Relaxed crystal structures

Pd5Te6 (C2/m), relaxed in r2SCAN+rVV10:
{"group": "C2/m", "cell": {"a": 6.86, "b": 11.714, "c": 6.752, "beta": 109.32}, "sites": [["Pd", "2a", 0, 0, 0], ["Pd", "4g", 0, 0.335, 0], ["Pd", "4h", 0, 0.1706, 0.5], ["Te", "4i", 0.2414, 0, 0.7605], ["Te", "8j", 0.2381, 0.1731, 0.2427]]}

Pd2Te (Pnma), relaxed in r2SCAN+rVV10:
{"group": "Pnma", "cell": {"a": 8.832, "b": 3.861, "c": 6.607}, "sites": [["Pd", "4c", 0.0759, 0.25, 0.1578], ["Pd", "4c", 0.3804, 0.25, 0.9907], ["Te", "4c", 0.1387, 0.25, 0.7634]]}

Pd3Te4 (C2/m), relaxed in r2SCAN+rVV10:
{"group": "C2/m", "cell": {"a": 13.117, "b": 4.169, "c": 6.982, "beta": 121.55}, "sites": [["Pd", "2a", 0, 0, 0], ["Pd", "4i", 0.2603, 0, 0.2758], ["Te", "4i", 0.1153, 0, 0.4596], ["Te", "4i", 0.3649, 0, 0.0223]]}

Pd3Te2 (Cmcm), relaxed in r2SCAN+rVV10:
{"group": "Cmcm", "cell": {"a": 3.877, "b": 12.687, "c": 7.964}, "sites": [["Pd", "4c", 0, 0.4675, 0.25], ["Pd", "8f", 0, 0.3362, 0.5679], ["Te", "4a", 0, 0, 0], ["Te", "4c", 0, 0.2591, 0.25]]}

Pd5Te2 (C2/m), relaxed in r2SCAN+rVV10:
{"group": "C2/m", "cell": {"a": 13.963, "b": 5.894, "c": 6.56, "beta": 116.34}, "sites": [["Pd", "4g", 0, 0.2494, 0], ["Pd", "4i", 0.1224, 0, 0.829], ["Pd", "4i", 0.412, 0, 0.5779], ["Pd", "8j", 0.228, 0.2516, 0.26], ["Te", "4i", 0.1081, 0, 0.3982], ["Te", "4i", 0.3721, 0, 0.1375]]}

Pd3Te (I-4), relaxed in r2SCAN+rVV10:
{"group": "I-4", "cell": {"a": 10.275, "c": 5.207}, "sites": [["Pd", "8g", 0.0291, 0.1394, 0.2253], ["Pd", "8g", 0.0732, 0.6111, 0.0413], ["Pd", "8g", 0.1815, 0.7223, 0.4786], ["Te", "8g", 0.0384, 0.222, 0.7231]]}

Pd20Te7 (R-3), relaxed in r2SCAN+rVV10:
{"group": "R-3", "cell": {"a": 11.873, "c": 11.248}, "sites": [["Pd", "6c", 0, 0, 0.3803], ["Pd", "18f", 0.0026, 0.2308, 0.4538], ["Pd", "18f", 0.0337, 0.176, 0.1863], ["Pd", "18f", 0.0507, 0.2559, 0.9375], ["Te", "3a", 0, 0, 0], ["Te", "18f", 0.0355, 0.2317, 0.6853]]}

Pd7Te (Fm-3m), relaxed in r2SCAN+rVV10:
{"group": "Fm-3m", "cell": {"a": 7.914}, "sites": [["Pd", "4a", 0, 0, 0], ["Pd", "24d", 0, 0.25, 0.25], ["Te", "4b", 0.5, 0.5, 0.5]]}

PdTe4 (Pmna), relaxed in r2SCAN+rVV10:
{"group": "Pmna", "cell": {"a": 7.363, "b": 7.022, "c": 5.455}, "sites": [["Pd", "2a", 0, 0, 0], ["Te", "4g", 0.25, 0.2047, 0.25], ["Te", "4h", 0, 0.2922, 0.6782]]}
